Relaxed surfaces of Al5LiSb5I (Pmn21)

Miller indices refer to the conventional cell with roughly a = 4.4 Å, b = 52.7 Å, c = 6.2 Å. A slab's termination, or an adsorbate's site, needn't be the most stable one. Unless it was free, the lattice is the bulk crystal's, which may come from another functional.

A (041) slab (80 Al, 16 I, 16 Li and 80 Sb atoms), relaxed in r2SCAN+rVV10 with the first 70 atoms held:
192
Lattice="8.7177 0 0 0 58.2816 0 0 0 25.4624" pbc="T T F"
Li 0 24.943 10.75
Li 4.359 24.943 10.75
Al 2.179 17.192 11.136
Al 6.538 17.192 11.136
Al 2.179 32.456 11.074
Al 6.538 32.456 11.074
Al 0 39.685 11.069
Al 4.359 39.685 11.069
Al 2.179 46.901 11.101
Al 6.538 46.901 11.101
Al 0 54.116 11.134
Al 4.359 54.116 11.134
Al 2.179 3.05 11.166
Al 6.538 3.05 11.166
Al 0 10.267 11.201
Al 4.359 10.267 11.201
I 0 27.684 11.195
I 4.359 27.684 11.195
I 2.179 20.009 11.377
I 6.538 20.009 11.377
Sb 2.179 35.091 11.515
Sb 6.538 35.091 11.515
Sb 0 42.31 11.549
Sb 4.359 42.31 11.549
Sb 2.179 5.675 11.647
Sb 6.538 5.675 11.647
Sb 2.179 49.525 11.581
Sb 6.538 49.525 11.581
Sb 0 56.74 11.614
Sb 4.359 56.74 11.614
Sb 0 12.891 11.676
Sb 4.359 12.891 11.676
Li 2.179 28.363 12.731
Li 6.538 28.363 12.731
Li 0 20.753 12.883
Li 4.359 20.753 12.883
Al 0 35.749 12.91
Al 4.359 35.749 12.91
Al 2.179 42.962 12.943
Al 6.538 42.962 12.943
Al 0 6.327 13.042
Al 4.359 6.327 13.042
Al 0 50.177 12.976
Al 4.359 50.177 12.976
Al 2.179 57.393 13.008
Al 6.538 57.393 13.008
Al 2.179 13.54 13.075
Al 6.538 13.54 13.075
I 0 23.48 13.066
I 4.359 23.48 13.066
Sb 2.179 31.013 13.297
Sb 6.538 31.013 13.297
Sb 0 38.373 13.392
Sb 4.359 38.373 13.392
Sb 2.179 45.587 13.423
Sb 6.538 45.587 13.423
Sb 2.179 1.736 13.488
Sb 6.538 1.736 13.488
Sb 0 8.951 13.521
Sb 4.359 8.951 13.521
Sb 0 52.802 13.456
Sb 4.359 52.802 13.456
Sb 2.179 16.17 13.579
Sb 6.538 16.17 13.579
Al 0 31.92 14.469
Al 4.359 31.92 14.469
Li 2.179 24.039 14.579
Li 6.538 24.039 14.579
Al 2.179 39.023 14.788
Al 6.538 39.023 14.788
Sb 6.543 28.636 7.193
Sb 2.25 28.549 7.309
I 4.33 20.495 7.531
Sb 0.063 36.058 7.519
Sb 4.336 36.136 7.535
I 8.706 20.515 7.574
Sb 2.226 43.236 7.555
Sb 6.504 43.26 7.591
Sb 4.402 50.458 7.624
Sb 8.68 50.451 7.59
Sb 6.494 57.66 7.621
Sb 0.037 6.605 7.657
Sb 4.315 6.612 7.693
Sb 2.229 13.792 7.717
Sb 6.5 13.805 7.727
Sb 2.214 57.684 7.659
Li 6.507 22.074 8.057
Li 4.52 26.763 8.092
Al 4.401 29.712 8.143
Al 7.433 40.926 8.15
Li 2.196 18.484 8.229
Al 7.849 33.745 8.171
Al 5.26 33.825 8.173
Al 1.301 40.907 8.152
Al 0.897 48.127 8.184
Al 3.484 48.124 8.206
Al 7.417 55.334 8.233
Al 1.287 55.351 8.227
Al 5.233 4.277 8.273
Al 7.82 4.28 8.25
Al 1.298 11.465 8.282
Al 7.436 11.477 8.267
Al 0.015 29.329 8.437
Li 6.508 18.794 8.46
Li 2.179 21.723 8.775
Al 6.577 36.409 9.026
I 6.485 24.509 9.137
Al 2.184 36.342 9.085
Al 4.345 43.533 9.126
Al 0.024 43.589 9.072
Al 2.167 50.804 9.104
Al 8.694 58.02 9.139
Al 2.159 6.897 9.229
Al 6.551 6.957 9.173
Al 0.01 14.193 9.213
I 2.201 24.34 9.246
Al 6.557 50.744 9.161
Al 4.374 57.963 9.192
Al 4.359 14.15 9.275
Sb 0.008 16.843 9.664
Sb 4.352 16.822 9.668
Sb 0.022 31.764 9.682
Sb 4.34 31.876 9.694
Sb 2.199 38.978 9.726
Sb 6.52 39.004 9.726
Sb 0.02 2.35 9.822
Sb 4.338 2.325 9.821
Sb 4.38 46.175 9.758
Sb 8.698 46.198 9.759
Sb 2.201 53.414 9.788
Sb 6.518 53.39 9.792
Sb 2.199 9.539 9.864
Sb 6.517 9.564 9.858
Al 4.403 46.016 14.883
Al 8.663 46.18 14.904
Al 2.222 53.217 14.919
Al 6.486 53.374 14.938
Al 4.315 2.146 14.952
Al 0.052 2.306 14.972
Al 6.495 9.353 14.985
Al 2.231 9.51 15.004
Al 4.406 16.668 15.052
Al 8.671 16.671 15.052
I 2.173 26.837 15.154
I 6.544 26.85 15.172
Sb 4.364 48.669 15.242
Sb 4.353 4.805 15.307
Sb 6.54 12.013 15.34
Sb 0.002 19.363 15.319
Sb 4.356 19.36 15.318
Sb 4.335 34.403 15.28
Sb 6.557 41.598 15.264
Sb 2.169 55.874 15.274
Sb 0.005 34.548 15.366
Sb 2.173 41.75 15.373
Sb 0.005 48.916 15.394
Sb 6.534 56.118 15.426
Sb 8.714 5.049 15.459
Sb 2.181 12.258 15.493
Li 0.01 28.391 15.547
Li 4.347 28.362 15.577
Al 2.256 35.84 15.962
Al 2.179 20.372 16.222
Al 6.537 20.369 16.227
Al 6.436 35.665 16.194
Al 4.46 42.843 16.203
Al 8.629 42.896 16.184
Al 2.316 49.978 16.203
Al 6.413 49.997 16.188
Al 0.123 57.207 16.213
Al 4.221 57.179 16.241
Al 2.305 6.133 16.253
Al 6.403 6.113 16.267
Al 4.491 13.318 16.304
Al 8.589 13.322 16.295
Li 2.187 32.3 16.465
I 4.375 30.711 16.975
I 8.701 30.731 16.973
I 2.179 22.773 17.09
I 6.538 22.772 17.09
Sb 5.838 37.967 17.243
Sb 2.899 37.997 17.252
Sb 5.828 52.259 17.348
Sb 0.708 1.185 17.38
Sb 3.639 1.159 17.401
Sb 2.89 8.397 17.413
Sb 5.821 8.371 17.435
Sb 5.068 45.09 17.366
Sb 8.003 45.134 17.353
Sb 2.898 52.234 17.371
Sb 5.073 15.587 17.457
Sb 8.007 15.587 17.456

A (110) slab (60 Al, 12 I, 12 Li and 60 Sb atoms), relaxed in r2SCAN+rVV10:
144
Lattice="6.1724 0 0 0 52.9732 0 0 0 28.5027" pbc="T T F"
Sb 4.927 34.916 7.153
Sb 4.983 39.322 7.355
Sb 4.941 43.557 7.733
Al 3.802 37.113 8.058
Sb 4.928 47.835 8.094
I 1.421 23.265 8.226
Al 3.668 41.365 8.391
Sb 4.926 52.128 8.458
I 1.327 27.84 8.598
Al 3.657 45.628 8.74
Sb 4.926 3.454 8.823
Li 0.096 25.374 8.849
Al 3.293 34.201 9.034
Li 6.147 29.994 9.134
Al 3.655 49.913 9.097
Sb 4.927 7.756 9.19
Sb 1.505 32.36 9.25
Al 3.657 1.237 9.46
Al 0.126 34.636 9.452
Sb 4.896 12.065 9.551
Sb 1.711 36.831 9.705
Al 0.065 39.009 9.707
Al 3.661 5.539 9.826
Sb 4.878 16.363 9.889
Sb 4.885 20.699 10.143
Sb 1.642 41.133 10.055
Al 0.061 43.3 10.071
Al 3.659 9.842 10.189
Li 2.999 22.807 10.277
Sb 1.623 45.442 10.404
Al 0.059 47.611 10.428
Al 3.641 14.165 10.558
Al 3.68 18.546 10.815
I 4.336 25.349 10.819
Sb 1.621 49.751 10.765
Al 0.06 51.92 10.79
Li 2.728 27.538 10.885
Sb 1.621 1.087 11.129
Al 0.063 3.256 11.153
I 4.332 30.046 11.215
Sb 1.623 5.397 11.494
Al 0.066 7.57 11.518
Al 2.829 32.357 11.577
Sb 4.65 34.412 11.61
Sb 1.62 9.715 11.857
Al 0.059 11.891 11.86
Al 3.184 36.645 11.944
Sb 4.781 38.783 11.954
Sb 1.58 14.054 12.213
Al 0.037 16.259 12.196
Al 3.198 40.928 12.237
Sb 4.751 43.1 12.302
Sb 1.596 18.413 12.523
Al 5.985 20.439 12.455
Al 3.185 45.249 12.581
Sb 4.746 47.414 12.66
I 1.311 22.77 12.767
Al 3.183 49.562 12.94
Li 5.885 25.083 13.016
Sb 4.746 51.725 13.024
I 1.241 27.416 13.202
Al 3.184 0.899 13.303
Sb 4.747 3.063 13.388
Li 5.992 29.736 13.512
Al 3.185 5.211 13.666
Sb 4.746 7.376 13.751
Sb 1.485 31.926 13.76
Al 0.106 34.17 13.865
Al 3.19 9.53 14.023
Sb 4.75 11.697 14.101
Sb 1.608 36.389 14.056
Al 0.1 38.583 14.157
Al 3.186 13.852 14.346
Sb 4.695 16.047 14.446
Sb 1.664 40.738 14.401
Al 0.103 42.905 14.48
Al 3.193 18.265 14.637
Sb 4.571 20.509 14.743
Sb 1.66 45.059 14.752
Al 0.099 47.224 14.836
Li 2.905 22.7 14.991
Sb 1.66 49.373 15.115
Al 0.097 51.536 15.199
I 4.327 25.019 15.301
Sb 1.66 0.71 15.479
Li 2.799 27.352 15.487
Al 0.097 2.873 15.562
I 4.398 29.665 15.736
Sb 1.66 5.021 15.842
Al 0.099 7.186 15.921
Al 2.899 31.996 16.047
Sb 4.682 34.022 15.98
Sb 1.664 9.335 16.201
Al 0.112 11.507 16.266
Al 3.124 36.176 16.307
Sb 4.667 38.382 16.289
Sb 1.695 13.652 16.549
Al 0.098 15.79 16.559
Al 3.146 40.545 16.643
Sb 4.706 42.72 16.646
Sb 1.564 18.023 16.892
Al 5.915 20.078 16.926
Al 3.152 44.866 16.985
Sb 4.709 47.038 17.009
I 1.246 22.389 17.288
Al 3.149 49.179 17.349
Sb 4.708 51.349 17.374
Li 5.815 24.897 17.618
Al 3.146 0.515 17.713
Sb 4.707 2.684 17.738
I 1.249 27.087 17.684
Al 0.594 33.889 17.688
Al 0.555 38.27 17.945
Al 3.145 4.824 18.075
Sb 4.71 6.993 18.099
Li 6.085 29.628 18.225
Al 0.573 42.593 18.314
Al 3.147 9.135 18.432
Sb 4.728 11.302 18.447
Sb 1.799 31.736 18.36
Sb 1.792 36.073 18.614
Al 0.575 46.896 18.676
Al 3.151 13.426 18.796
Sb 4.797 15.605 18.798
Sb 1.81 40.37 18.952
Al 0.571 51.199 19.043
Al 3.212 17.8 19.051
Sb 4.591 20.075 19.253
Sb 1.841 44.679 19.313
Al 0.569 2.522 19.406
Li 3.061 22.441 19.369
Al 0.207 18.234 19.469
Li 3.182 27.061 19.654
Sb 1.84 48.981 19.679
Al 0.571 6.808 19.763
I 4.413 24.595 19.905
Sb 1.839 0.307 20.045
Al 0.582 11.07 20.111
I 4.507 29.17 20.276
Sb 1.842 4.6 20.409
Al 0.715 15.322 20.444
Sb 1.855 8.878 20.77
Sb 1.897 13.113 21.147
Sb 1.84 17.52 21.35

A (161) slab (80 Al, 16 I, 16 Li and 80 Sb atoms), relaxed in r2SCAN+rVV10 with the first 68 atoms held:
192
Lattice="7.5564 0 0 -0.0263 56.9522 0 0 0 27.4045" pbc="T T F"
Sb 3.918 5.975 11.333
Al 2.654 8.325 11.322
Sb 6.417 44.131 11.408
Al 5.158 46.482 11.4
Sb 1.377 53.53 11.372
Al 0.114 55.88 11.36
Sb 5.074 26.905 12.049
Li 3.738 29.262 11.985
Sb 0.139 7.99 12.149
Al 6.433 10.34 12.137
Sb 2.654 17.386 12.11
Al 1.393 19.737 12.101
I 7.402 36.776 12.06
Al 3.918 0.943 12.176
Al 6.248 39.352 12.224
Sb 2.642 46.149 12.227
Al 1.377 48.499 12.214
Sb 5.155 55.545 12.187
I 1.109 28.924 12.724
Li 7.388 31.389 12.748
Sb 6.434 19.401 12.927
Al 5.169 21.75 12.914
Sb 1.403 0.609 13.003
Al 0.14 2.959 12.991
Sb 3.918 10.006 12.964
Al 2.654 12.356 12.953
Sb 3.81 38.696 12.979
Sb 6.419 48.164 13.042
Al 5.156 50.514 13.03
Al 2.665 41.084 13.073
I 4.817 31.194 13.589
Sb 2.652 21.421 13.741
Li 3.609 33.652 13.663
Sb 5.181 2.624 13.818
Al 3.918 4.974 13.807
Sb 0.14 12.02 13.78
Al 6.433 14.37 13.769
Al 1.414 23.788 13.756
Al 1.378 52.529 13.845
Sb 0.146 40.785 13.911
Al 6.42 43.135 13.885
Sb 2.641 50.179 13.857
Al 4.998 25.623 14.35
I 1.039 33.207 14.403
Sb 1.403 4.639 14.634
Al 0.14 6.989 14.622
Sb 3.918 14.036 14.596
Al 2.654 16.386 14.584
Sb 6.452 23.42 14.567
Li 7.516 35.711 14.595
Sb 3.903 42.796 14.709
Al 2.643 45.146 14.7
Sb 6.419 52.195 14.673
Al 5.156 54.545 14.661
Sb 2.56 25.569 15.349
Li 1.224 27.926 15.286
Sb 5.181 6.654 15.449
Al 3.918 9.004 15.438
Sb 0.14 16.051 15.411
Al 6.435 18.402 15.401
I 4.887 35.44 15.361
Al 3.734 38.017 15.525
Sb 0.128 44.814 15.528
Al 6.419 47.163 15.515
Sb 2.641 54.21 15.488
Al 1.377 56.56 15.476
I 6.151 27.589 16.025
Li 4.873 30.054 16.048
Sb 5.326 14.513 6.91
Sb 2.816 5.128 6.96
Sb 0.025 24.204 6.993
Sb 0.283 52.692 7.001
Sb 5.333 43.28 7.062
I 6.008 35.812 7.54
Sb 3.815 25.178 7.638
Sb 6.313 6.95 7.801
Al 1.409 7.053 7.81
Sb 1.28 16.361 7.769
Al 3.934 16.448 7.769
Sb 3.776 54.521 7.84
Al 1.495 26.19 7.921
Al 6.125 26.202 7.927
Sb 1.269 45.118 7.894
Al 3.924 45.203 7.898
Al 6.429 54.614 7.851
Li 5.113 38.192 8.003
Al 5.372 9.223 8.618
Al 0.332 18.633 8.584
I 2.317 38.274 8.588
Sb 5.225 18.629 8.732
Sb 0.051 28.232 8.711
Al 0.319 47.392 8.705
Al 2.836 56.792 8.664
Sb 2.705 9.25 8.751
Sb 5.209 47.408 8.831
Sb 0.168 56.813 8.793
Li 6.202 30.598 8.961
Al 6.509 2.077 9.447
Al 1.465 11.468 9.403
Al 5.193 13.857 9.398
Al 3.998 20.862 9.358
I 3.621 30.236 9.366
Al 2.685 4.483 9.45
Al 0.155 23.278 9.462
Al 5.23 42.581 9.55
Al 3.97 49.63 9.479
Al 0.144 52.037 9.49
Sb 6.408 11.413 9.647
Sb 1.381 20.834 9.586
Al 1.198 40.447 9.559
Sb 3.895 2.035 9.694
Li 2.547 32.614 9.733
Sb 6.211 40.078 9.674
Sb 1.355 49.586 9.729
Li 6.176 35.1 10.043
Al 3.937 25.145 10.339
I 7.447 32.609 10.272
Al 6.401 6.358 10.426
Al 1.363 15.752 10.394
Sb 0.24 4.05 10.545
Sb 2.752 13.439 10.501
Sb 5.272 22.809 10.492
Al 1.346 44.519 10.514
Al 3.86 53.914 10.463
Sb 2.746 42.218 10.641
Sb 5.255 51.603 10.581
Al 7.499 26.975 11.076
I 3.656 34.651 11.117
Li 2.472 37.103 11.165
Sb 6.433 15.33 11.281
Al 5.188 17.692 11.311
Sb 1.436 24.774 11.268
Sb 3.883 18.13 16.214
Al 5.278 1.781 16.34
Sb 1.374 8.727 16.27
Al 0.237 11.187 16.302
Al 2.709 20.583 16.276
Sb 1.27 37.409 16.26
Al 0.012 39.848 16.279
Sb 6.39 56.28 16.311
Sb 3.819 46.839 16.423
Al 2.617 49.341 16.386
Sb 2.641 1.486 16.945
Sb 5.15 10.894 16.898
Sb 0.055 20.311 16.864
Li 1.297 32.359 16.947
I 2.323 29.838 17.056
Sb 0.036 48.979 17.094
Al 1.228 3.85 17.245
Al 3.737 13.263 17.212
Al 6.166 22.716 17.197
Sb 5.128 39.397 17.313
Al 3.875 41.77 17.269
Al 6.208 51.373 17.266
Al 2.407 24.208 17.669
I 6.276 32.045 17.848
Al 5.131 5.531 17.906
Al 0.094 14.935 17.869
Al 1.091 46.741 17.858
Al 2.559 53.062 17.936
Al 0.023 43.592 18.03
Sb 6.409 3.211 18.239
Sb 1.365 12.605 18.204
Sb 3.824 21.998 18.174
Sb 1.288 41.191 18.175
Al 3.629 16.532 18.32
Li 5.599 34.925 18.289
Sb 3.832 50.743 18.263
Al 1.116 7.125 18.376
Al 0.821 18.43 18.379
Al 6.104 54.652 18.401
Al 5.861 9.012 18.464
Al 3.578 45.088 18.468
Al 3.294 56.534 18.508
Li 6.147 26.353 18.634
Al 1.266 36.227 18.577
I 2.783 34.082 18.71
Sb 0.067 24.033 18.836
Li 0.235 29.937 18.838
Al 7.369 38.82 18.777
Sb 2.715 5.2 19.035
Sb 5.229 14.607 18.992
Sb 5.186 43.187 19.137
Sb 0.141 52.727 19.058
I 3.545 26.082 19.353
Sb 1.424 16.449 19.806
Sb 6.468 7.027 19.87
Sb 1.333 45.143 19.853
Sb 3.902 54.548 19.905
Li 1.046 26.035 20.344
Sb 7.122 36.73 20.342
I 7.007 28.186 20.563

A (051) slab (80 Al, 16 I, 16 Li and 80 Sb atoms), relaxed in r2SCAN+rVV10 with the first 72 atoms held:
192
Lattice="8.7177 0 0 0 61.1525 0 0 0 25.0116" pbc="T T F"
Sb 2.179 59.571 10.587
Sb 6.538 59.571 10.587
Al 2.179 31.915 10.666
Al 6.538 31.915 10.666
Sb 2.179 34.573 10.901
Sb 6.538 34.573 10.901
Al 0 24.812 10.998
Al 4.359 24.812 10.998
Al 0 49.725 10.976
Al 4.359 49.725 10.976
Sb 0 52.382 11.214
Sb 4.359 52.382 11.214
Al 2.179 6.382 11.29
Al 6.538 6.382 11.29
Sb 0 27.403 11.545
Sb 4.359 27.403 11.545
Sb 2.179 9.046 11.551
Sb 6.538 9.046 11.551
Al 2.179 42.537 11.603
Al 6.538 42.537 11.603
Li 2.179 16.974 11.828
Li 6.538 16.974 11.828
Sb 2.179 45.195 11.841
Sb 6.538 45.195 11.841
I 2.179 19.711 11.94
I 6.538 19.711 11.94
Al 0 60.348 11.916
Al 4.359 60.348 11.916
Sb 0 1.852 12.154
Sb 4.359 1.852 12.154
Al 0 35.349 12.23
Al 4.359 35.349 12.23
Sb 0 38.006 12.469
Sb 4.359 38.006 12.469
Al 2.179 53.16 12.543
Al 6.538 53.16 12.543
Sb 2.179 55.817 12.781
Sb 6.538 55.817 12.781
Al 0 9.857 12.867
Al 4.359 9.857 12.867
Sb 0 12.507 12.942
Sb 4.359 12.507 12.942
Al 2.179 28.151 12.897
Al 6.538 28.151 12.897
Sb 2.179 30.814 13.095
Sb 6.538 30.814 13.095
Al 0 45.971 13.17
Al 4.359 45.971 13.17
Li 0 20.639 13.261
Li 4.359 20.639 13.261
Sb 0 48.629 13.408
Sb 4.359 48.629 13.408
Al 2.179 2.63 13.483
Al 6.538 2.63 13.483
I 0 23.409 13.453
I 4.359 23.409 13.453
Sb 2.179 5.287 13.723
Sb 6.538 5.287 13.723
Al 2.179 38.784 13.798
Al 6.538 38.784 13.798
Sb 2.179 41.441 14.035
Sb 6.538 41.441 14.035
Al 0 56.594 14.11
Al 4.359 56.594 14.11
I 2.179 15.784 14.336
I 6.538 15.784 14.336
Sb 0 59.251 14.348
Sb 4.359 59.251 14.348
Al 2.179 12.956 14.354
Al 6.538 12.956 14.354
Al 0 31.597 14.424
Al 4.359 31.597 14.424
Sb 2.177 53.118 7.176
Sb 0.03 9.493 7.486
Sb 4.326 9.496 7.502
Sb 2.29 28.174 7.524
Sb 6.428 28.164 7.507
Sb 8.709 34.062 7.465
I 8.716 20.211 7.681
I 4.357 20.25 7.724
Sb 4.345 45.746 7.81
Sb 0.002 45.765 7.81
Sb 6.526 51.836 7.75
Sb 2.213 2.493 8.11
Sb 6.491 2.473 8.085
Li 2.157 21.73 8.165
Li 6.557 21.73 8.165
Al 2.224 50.843 8.151
Al 5.236 7.221 8.284
Al 7.824 7.226 8.27
Sb 2.166 38.396 8.392
Sb 6.568 38.39 8.389
Al 1.309 26.068 8.62
Al 7.408 26.069 8.626
Al 8.712 28.848 8.695
Al 7.133 35.846 8.717
Al 1.563 35.855 8.723
Al 5.235 43.492 8.712
Al 7.815 43.509 8.69
Al 8.603 53.434 8.749
Al 4.464 53.452 8.756
Sb 8.675 56.141 8.752
Sb 4.398 56.163 8.77
Al 1.303 0.211 8.883
Al 7.427 0.209 8.87
Al 6.542 9.982 8.944
Al 2.172 9.902 8.992
I 2.167 12.647 8.992
I 6.55 12.7 9.019
Al 4.368 28.766 9.146
Sb 4.368 31.425 9.224
Sb 0.001 31.611 9.202
Al 6.53 46.48 9.212
Al 2.177 46.1 9.276
Sb 6.537 49.299 9.509
Al 4.365 2.836 9.627
Al 8.7 2.89 9.576
Sb 2.183 48.804 9.742
Sb 2.197 23.883 9.842
Sb 6.521 23.88 9.846
Al 4.374 38.841 9.897
Al 0.005 38.936 9.9
Sb 0.023 5.528 10.055
Sb 4.334 5.505 10.054
Li 0.001 19.118 10.052
Li 4.361 19.075 10.053
Al 2.166 56.688 10.174
Al 6.55 56.769 10.205
Li 0.021 13.543 10.349
Sb 4.334 41.602 10.334
Sb 0.031 41.652 10.322
Li 4.339 13.459 10.375
I 4.358 16.325 10.38
I 0.001 16.356 10.364
Sb 4.256 34.299 14.714
Sb 8.524 34.267 14.681
Al 6.585 49.317 14.817
Al 2.131 49.366 14.818
Li 2.173 24.183 15.04
Li 6.554 24.501 15.047
Sb 6.537 52.046 15.032
Al 4.314 5.848 15.142
Al 0.053 6.002 15.147
Sb 2.179 52.099 15.081
Al 2.177 60.157 15.248
Sb 4.361 8.525 15.267
Sb 2.174 26.887 15.271
Sb 0.002 8.78 15.383
Li 0.003 16.966 15.443
Sb 6.549 27.269 15.445
Al 2.001 35.471 15.377
Al 6.39 35.633 15.436
Li 4.363 16.932 15.489
Al 8.683 41.939 15.491
Al 4.346 42.151 15.459
Sb 0.038 44.62 15.595
I 4.295 19.503 15.728
I 8.649 19.524 15.734
Sb 4.37 44.921 15.685
Al 4.395 53.383 15.821
Al 8.68 53.384 15.828
Al 6.54 59.511 15.896
Sb 6.532 1.379 16.014
Sb 2.171 1.47 15.992
Al 0.169 28.435 15.98
Al 4.2 28.405 15.978
Al 2.31 9.935 16.068
Al 6.412 9.94 16.053
Sb 2.163 37.863 16.421
Sb 6.954 37.969 16.383
Al 6.694 46.048 16.363
Al 2.07 46.068 16.392
Al 4.349 2.73 16.732
Al 8.711 2.755 16.7
Sb 0.221 55.827 16.719
Sb 4.138 55.825 16.716
Al 6.538 56.904 16.705
Al 4.554 38.848 16.837
Sb 2.893 12.34 16.921
Sb 5.828 12.339 16.921
Sb 0.736 30.808 16.941
Sb 3.663 30.784 16.932
Al 1.549 40.534 16.927
Li 4.41 21.809 17.125
Li 8.705 21.838 17.112
Sb 1.47 48.436 17.303
Sb 7.256 48.414 17.303
I 6.549 23.275 17.491
Sb 0.697 5.09 17.641
I 2.203 23.156 17.557
Sb 3.648 5.066 17.665
Sb 3.965 41.159 17.923

A (171) slab (80 Al, 16 I, 16 Li and 80 Sb atoms), relaxed in r2SCAN+rVV10 with the first 70 atoms held:
192
Lattice="7.5564 0 0 2.4881 58.3811 0 0 0 27.0743" pbc="T T F"
Al 1.391 12.469 11.203
Sb 3.918 2.704 11.517
I 6.068 36.691 11.538
Sb 5.175 44.285 11.476
Al 2.654 5.051 11.638
Sb 5.168 19.506 11.574
Al 3.892 46.632 11.582
Al 3.907 21.853 11.698
Li 4.989 39.181 11.871
Sb 6.432 12.088 12.01
Sb 7.67 53.667 11.952
Al 5.169 14.435 12.131
Sb 7.588 29.012 12.051
Li 6.253 31.369 12.121
Al 6.406 56.014 12.074
Sb 7.696 4.67 12.445
Sb 8.931 46.247 12.385
Sb 1.392 21.471 12.503
Al 7.672 48.595 12.51
Al 6.432 7.017 12.566
Al 7.683 23.817 12.623
I 2.36 38.867 12.62
I 3.624 30.99 12.839
Sb 2.654 14.054 12.938
Al 8.763 41.43 12.93
Sb 3.891 55.634 12.881
Li 2.346 33.45 13.003
Al 2.628 57.98 13.002
Al 1.391 16.401 13.059
Sb 5.157 48.216 13.317
Sb 3.918 6.636 13.373
Sb 5.166 23.441 13.431
Al 3.892 50.562 13.437
Al 2.654 8.983 13.495
Al 3.929 25.803 13.58
Sb 6.325 40.732 13.647
I 7.331 33.208 13.831
Sb 7.669 57.599 13.809
Al 3.918 1.565 13.93
Sb 6.432 16.02 13.866
Al 5.18 43.111 13.876
Al 5.169 18.367 13.988
Li 6.124 35.657 14.045
Sb 8.933 50.182 14.244
Sb 7.696 8.602 14.301
Al 7.512 27.602 14.277
Al 6.433 10.949 14.423
Sb 1.41 25.391 14.368
Al 7.67 52.528 14.366
Sb 1.403 1.184 14.737
Sb 2.66 42.764 14.695
Sb 2.654 17.986 14.794
I 3.553 35.171 14.758
Al 8.934 45.112 14.802
Al 7.696 3.531 14.858
Al 1.393 20.333 14.917
Li 2.474 37.661 15.091
Sb 3.918 10.568 15.23
Sb 5.155 52.147 15.172
Sb 5.074 27.492 15.271
Li 3.738 29.849 15.34
Al 3.892 54.494 15.293
Al 2.654 12.915 15.351
Sb 6.417 44.727 15.605
Sb 5.181 3.15 15.665
Sb 6.434 19.951 15.723
Al 5.158 47.075 15.73
Al 3.918 5.497 15.786
Al 5.169 22.297 15.843
I 7.402 37.347 15.84
Sb 2.943 2.152 7.186
I 4.976 36.099 7.163
Sb 4.173 43.886 7.219
Sb 4.332 19.316 7.403
Sb 6.623 53.195 7.609
Sb 5.54 11.738 7.734
Sb 6.581 27.86 7.656
Li 3.75 38.321 7.795
Sb 7.481 45.471 7.999
Sb 6.311 3.84 8.054
Al 1.419 3.947 8.098
Sb 7.421 20.677 8.101
I 8.66 38.248 8.15
Al 2.578 45.655 8.079
Al 2.584 21.007 8.208
Al 1.675 27.744 8.159
Al 5.308 29.894 8.548
Sb 2.516 54.904 8.477
Al 5.192 55.096 8.544
Sb 1.255 13.249 8.608
Al 3.946 13.525 8.652
Sb 2.705 30.175 8.653
Li 7.595 40.605 8.728
Li 1.436 32.63 8.9
Al 6.576 47.704 8.942
Al 5.379 6.068 8.995
Al 6.433 22.939 8.985
Sb 2.709 6.105 9.111
Sb 3.91 47.767 9.086
Sb 3.801 23.153 9.209
Al 2.572 25.577 9.328
I 6.251 32.307 9.384
I 4.917 40.39 9.379
Al 9.041 57.121 9.402
Al 7.799 15.512 9.467
Al 2.688 1.24 9.61
Li 4.85 35.173 9.569
Al 3.732 42.978 9.613
Sb 5.151 15.647 9.713
Al 3.942 18.081 9.702
Sb 6.397 57.202 9.663
Al 1.469 8.262 9.915
Al 2.672 49.923 9.883
Al 6.411 52.288 10.007
Sb 6.414 8.216 10.139
Al 5.227 10.684 10.076
Sb 7.62 49.833 10.106
Sb 7.677 24.922 10.217
Al 6.441 27.297 10.32
Sb 8.871 42.287 10.444
I 2.308 34.614 10.506
Sb 0.213 0.761 10.59
Al 6.414 3.086 10.643
Sb 1.449 17.564 10.612
Li 8.613 37.175 10.602
Al 7.682 44.656 10.584
Al 7.656 19.914 10.703
Al 2.585 54.145 11.047
Sb 2.772 10.174 11.1
Al 2.494 29.132 11.135
Sb 3.969 51.828 11.075
Sb 3.937 26.932 11.194
I 8.635 29.489 16.009
Al 6.325 39.894 16.1
Sb 8.874 54.093 16.21
Sb 7.584 12.64 16.254
Al 7.715 56.649 16.253
Al 6.346 15.31 16.413
Li 7.133 31.923 16.37
Sb 2.662 22.029 16.54
Sb 2.57 46.696 16.585
Sb 1.342 5.096 16.676
Al 8.964 49.149 16.694
Al 7.712 7.556 16.76
Al 1.527 24.406 16.873
Sb 5.119 56.244 16.895
Sb 3.733 14.787 16.986
Sb 3.905 39.186 17.041
Al 2.819 41.645 17.13
Al 1.271 0.215 17.293
Al 2.309 17.233 17.412
I 4.648 31.329 17.353
Sb 6.42 48.713 17.436
Sb 5.143 7.178 17.475
Li 3.505 33.955 17.46
Sb 6.629 23.605 17.621
Al 5.044 25.852 17.612
Al 5.077 51.071 17.638
Al 3.787 9.539 17.707
Li 8.386 27.548 17.917
Al 5.137 12.919 18.038
Sb 7.805 41.028 18.017
Al 6.534 43.422 18.023
Al 7.451 46.372 18.026
Al 6.49 54.386 18.011
Al 5.218 1.796 18.093
Al 6.158 4.844 18.063
Li 4.001 28.511 18.093
I 8.482 33.432 18.087
Al 7.417 10.78 18.178
Al 6.145 19.105 18.222
Li 7.027 35.636 18.205
Al 8.693 52.269 18.188
Sb 8.945 57.831 18.238
Sb 7.452 16.648 18.406
Al 2.021 20.582 18.637
Al 1.138 3.3 18.705
Sb 2.709 25.826 18.741
Al 5.24 40.623 18.744
Al 2.397 45.016 18.688
Sb 2.755 50.336 18.71
Sb 1.449 8.817 18.752
I 4.596 35.773 19.042
Sb 4.093 43.027 19.147
Sb 2.798 1.391 19.171
Sb 3.66 18.59 19.257
I 6.221 27.582 19.419
Sb 7.18 21.357 19.543
Sb 5.198 10.89 19.607
Sb 6.465 52.387 19.6
Sb 6.439 3.284 20.063
Sb 7.728 44.812 20.069
